Computed properties of Ca2AgPdZn (C2/c)

Ca2AgPdZn was modelled from Ca2Pd2Zn (Immm; itself a constructed crystal) by replacing 50% of the Pd by Ag in an ordered pattern.

The geometry is from r2SCAN (our DFT code, 500 eV cutoff) under symmetry constraints. Values from the hybrid HSE06 (our DFT code), PBEsol (our DFT code) and the machine-learned potential PET-OMat-S follow a separate relaxation.

Computing times, on virtual CPUs of a shared AMD EPYC server
Method | k-points | One run
r2SCAN (our DFT code) | 7×7×7 | 92 s on 2 CPUs
r2SCAN (VASP) | 7×7×7 | not given
PBEsol (our DFT code) | 7×7×7 | 2 min on 1 CPU
TASK (VASP) | 7×7×7 | not given
r2SCAN+SOC (our DFT code) | 7×7×7 | 1.8 min on 6 CPUs
HSE06 (our DFT code) | 7×7×7 | 66 s on 16 CPUs
PET-OMat-S | n/a | under 1 s on 1 CPU
One run is the wall time to compute the 10-atom cell from scratch, at fixed geometry with those k-points, plus any analysis of its bands, orbitals and charges, which differs between methods.

HSE06 tends to make a metal's bands too wide and its moments too large, so a GGA is often nearer to measurement. The density of states is a broadened average over interpolated bands, and can be 20% or more from the value at the Fermi level itself.

The crystal is monoclinic (C2/c). Its primitive cell in extended XYZ format, in Å:
10
Lattice="-2.837 2.218 4.4821 -2.837 -2.218 -4.4821 2.837 -6.5897 4.4502" pbc="T T T"
Ca -0.044 -4.379 6.223
Ca -2.793 -2.193 1.757
Ca 0.044 -4.397 2.693
Ca -2.881 -2.211 -1.773
Zn 0 -6.606 -0.024
Zn 0 -2.202 -0.008
Ag -4.171 0 0
Ag -1.503 -4.404 -0.016
Pd -1.46 -2.186 4.466
Pd -1.377 0 0

Formation energy (eV/atom): r2SCAN gives −0.488, HSE06 gives −0.508, PBEsol gives −0.473, PET-OMat-S gives −0.495
Volume per atom (Å³): r2SCAN gives 22.36, HSE06 gives 23.11, PBEsol gives 21.75, PET-OMat-S gives 23.00
Bulk modulus (GPa): PET-OMat-S gives 50
Density of states within 0.4 eV of E_F (states/eV per atom): r2SCAN gives 0.48, HSE06 gives 0.41, PBEsol gives 0.49

It has no band gap in r2SCAN. It has none in HSE06 either.

At 0 K, PET-OMat-S finds no imaginary vibration in a supercell of 80 atoms. Its r2SCAN energy of mixing from Ca2Pd2Zn and Ca2Ag2Zn in the Immm structure is +10 meV/atom.